Relaxed surfaces of MgB4O7 (P6122)

Miller indices refer to the conventional cell with roughly a = 4.3 Å, c = 35.0 Å. A slab's termination, or an adsorbate's site, needn't be the most stable one. Unless it was free, the lattice is the bulk crystal's, which may come from another functional.

A (0001) slab (24 B, 6 Mg and 42 O atoms), relaxed in r2SCAN+rVV10:
72
Lattice="4.2585 0 0 -2.1292 3.6879 0 0 0 48.0108" pbc="T T F"
O 1.431 1.32 7.277
B 0.628 2.346 7.668
O -0.7 2.244 7.955
O 1.186 3.581 7.978
B 2.602 1.143 8.091
Mg -1.576 3.38 9.441
O 2.041 1.322 9.506
B 2.504 0.738 10.77
O -0.045 3.052 10.77
O -0.331 0.765 10.962
B 0.259 1.907 11.589
O 1.771 1.622 11.797
O -0.356 2.064 12.964
B 2.387 1.779 13.165
O 1.796 2.916 13.799
O 2.084 0.628 13.962
B 0.376 2.954 13.988
Mg 0.565 0.322 15.287
O -0.097 2.396 15.282
O 1.576 1.48 16.624
B 0.614 2.532 16.582
O 3.419 0.093 16.769
B 2.734 1.173 17.408
O -0.532 2.351 17.596
O 2.31 0.71 18.787
B -0.344 2.948 18.976
O -1.622 3.002 19.614
B 1.893 1.791 19.801
O 0.501 2.1 19.761
Mg 0.003 0.643 21.099
O 2.132 1.106 21.099
B 2.372 1.79 22.396
O -0.494 2.099 22.435
O 1.629 3.001 22.583
B 0.35 2.947 23.222
O 1.956 0.708 23.41
O 0.538 2.348 24.601
B 1.531 1.17 24.789
O 0.845 0.09 25.427
O 2.688 1.478 25.575
B -0.607 2.529 25.614
Mg 3.7 0.319 26.912
O 0.105 2.394 26.912
O 2.19 0.616 28.249
B -0.368 2.944 28.21
O 2.47 2.906 28.397
B 1.877 1.772 29.035
O 0.36 2.043 29.223
O 2.489 1.636 30.415
B -0.253 1.907 30.602
O 0.339 0.773 31.241
B 1.759 0.734 31.429
O 0.059 3.063 31.387
O 2.232 1.282 32.728
Mg 1.567 3.359 32.724
B 1.512 1.151 34.023
O 0.543 2.197 34.049
O -1.294 3.59 34.212
B -0.605 2.51 34.846
O 2.649 1.341 35.047
O -0.161 2.965 36.214
B 2.478 0.729 36.421
O 3.761 0.669 37.048
O 1.637 1.565 37.241
B 0.238 1.888 37.241
O -0.036 2.581 38.505
Mg 2.12 3.055 38.57
B -0.162 2.006 39.919
O 0.564 0.764 40.033
O 2.665 1.728 40.056
B 1.913 0.629 40.343
O 0.27 3.109 40.733
